Relaxed structures: InAs0.5P0.5/In0.1875Al0.8125As on InP(001)

Each layer is strained to the substrate's lattice, and an alloy is one quasirandom cell.

A superlattice of the two layers (Al20As38In28P10), relaxed in r2SCAN:
96
Lattice="8.3226 0 0 0 8.3226 0 0 0 35.0561" pbc="T T T"
In 4.158 0.002 0.656
In 0.039 4.175 0.717
In 4.125 4.161 0.731
In 0.001 8.31 0.676
P 2.08 4.173 2.237
As 2.087 8.314 2.242
As 6.233 8.312 2.241
As 6.244 4.172 2.254
In 2.078 2.13 3.749
In 6.245 2.078 3.803
In 2.114 6.195 3.785
In 6.203 6.244 3.84
As 4.144 2.096 5.344
As 0.015 6.227 5.345
P 4.141 6.224 5.329
As 0.018 2.097 5.351
In 4.113 8.272 6.838
In 0 4.165 6.945
In 4.158 4.21 6.889
In 0.05 8.321 6.895
P 2.097 4.177 8.392
P 6.224 4.179 8.391
P 2.099 8.306 8.391
As 6.226 8.308 8.386
In 2.124 2.079 9.841
In 6.195 2.126 9.888
In 2.083 6.242 9.888
In 6.242 6.2 9.936
As 0.014 2.093 11.394
P 4.143 2.088 11.384
P 0.017 6.227 11.387
P 4.146 6.236 11.382
In 4.159 -0.001 12.847
In 0.053 4.21 12.936
In 4.112 4.164 12.86
In 0.001 8.272 12.897
P 2.115 4.182 14.426
As 6.213 4.181 14.405
As 6.225 8.303 14.449
As 2.096 8.305 14.452
In 2.101 2.137 15.931
In 6.223 2.1 15.968
In 2.152 6.188 15.991
In 6.17 6.221 16.027
As 0.011 2.192 17.499
As 0.009 6.132 17.497
As 4.151 2.085 17.568
P 4.15 6.234 17.589
Al 0.001 4.165 18.945
Al 4.16 4.199 18.877
In 0.01 8.321 18.934
Al 4.152 8.283 18.867
As 2.113 4.168 20.283
As 6.21 4.168 20.279
As 6.114 8.315 20.345
As 2.211 8.315 20.363
Al 2.142 2.096 21.664
Al 6.181 2.093 21.657
Al 2.135 6.226 21.678
Al 6.188 6.229 21.671
As 8.321 2.078 22.892
As 8.321 6.244 22.908
As 4.163 2.09 23.116
As 4.163 6.232 23.121
In 0 0.003 24.481
Al 4.162 0.001 24.495
Al 4.162 4.16 24.486
In 8.322 4.157 24.477
As 2.19 4.16 25.941
As 6.133 4.16 25.942
As 2.178 0.001 25.965
As 6.145 0.001 25.965
Al 2.13 2.093 27.299
Al 6.193 2.094 27.298
Al 2.13 6.229 27.297
Al 6.194 6.228 27.296
As -0.001 2.174 28.565
As -0.001 6.148 28.565
As 4.163 2.078 28.725
As 4.163 6.244 28.726
In 8.32 0 30.043
Al 0 4.161 30.025
Al 4.165 0.001 30.091
Al 4.162 4.16 30.08
As 2.069 4.159 31.422
As 6.254 4.159 31.423
As 2.168 0.002 31.519
As 6.155 0.002 31.535
Al 2.081 2.102 32.826
Al 6.242 2.11 32.837
Al 2.089 6.221 32.816
Al 6.234 6.213 32.827
As 0.006 6.229 34.142
As 0.005 2.094 34.168
As 4.155 2.114 34.166
As 4.156 6.21 34.166
